Relaxed point defects in TaMg5Cu3N6 (C2)

Each is one defect in a periodic cell, named by the atoms that it adds and removes. Nearby atoms may have rearranged, and its site needn't be the most stable one. Unless it was free, the lattice is the bulk crystal's, which may come from another functional.

One interstitial He atom (Cu12HeMg20N24Ta4), relaxed in r2SCAN with the lattice free:
61
Lattice="8.3989 2.7839 -0.2842 19.2534 2.7324 9.3258 0.0398 -11.2535 0.0154" pbc="T T T"
Mg 8.429 -5.624 -0.249
Mg 8.406 0.003 -0.249
Mg 2.907 -5.631 -0.013
Mg 2.884 -0.001 -0.043
N 7.143 -4.128 0.448
N 4.259 -7.053 0.538
N 4.233 -1.428 0.51
N 7.124 1.5 0.453
N 1.366 -9.908 0.646
N 1.344 -4.279 0.645
Cu 12.67 1.248 2.037
Cu 12.699 -4.38 2.064
Cu 9.586 -7.182 2.203
Cu 9.568 -1.551 2.203
Cu 6.948 -9.723 2.285
Cu 6.932 -4.093 2.263
N 15.139 -6.968 3.817
N 15.131 -1.348 3.795
N 12.515 -4.297 3.904
N 12.484 1.339 3.877
N 9.623 -7.063 4.014
N 9.605 -1.435 4.014
Mg 16.667 -2.862 4.404
Mg 16.64 2.766 4.41
Mg 16.739 -5.665 4.504
Ta 13.853 -5.624 4.527
Mg 13.846 -2.815 4.545
Ta 13.83 0.007 4.474
Mg 16.723 -0.041 4.489
Mg 11.039 -8.465 4.61
Mg 13.858 -8.441 4.571
Mg 10.968 -5.644 4.601
Mg 11.023 -2.84 4.605
Mg 10.946 -0.012 4.591
N 18.075 -1.465 5.048
N 18.09 -7.089 5.053
N 15.184 -4.307 5.173
N 15.151 1.304 5.155
N 12.57 -6.951 5.265
N 12.568 -1.308 5.252
Cu 20.763 -4.143 6.798
Cu 20.678 1.485 6.777
Cu 18.132 -7.222 6.863
Cu 18.174 -1.597 6.858
Cu 14.988 -4.467 7.009
He 15.279 -1.614 6.989
Cu 14.986 1.304 7
N 26.347 -4.373 8.421
N 26.326 1.257 8.41
N 23.44 -1.515 8.534
N 23.425 4.12 8.532
N 20.567 -4.204 8.615
N 20.538 1.421 8.598
Mg 24.805 -5.715 9.136
Mg 24.858 -2.917 9.126
Mg 24.785 -0.097 9.129
Mg 24.841 2.718 9.13
Mg 22.104 -5.717 9.227
Mg 22.076 -0.098 9.217
Ta 19.29 -8.483 9.318
Ta 19.273 -2.855 9.306
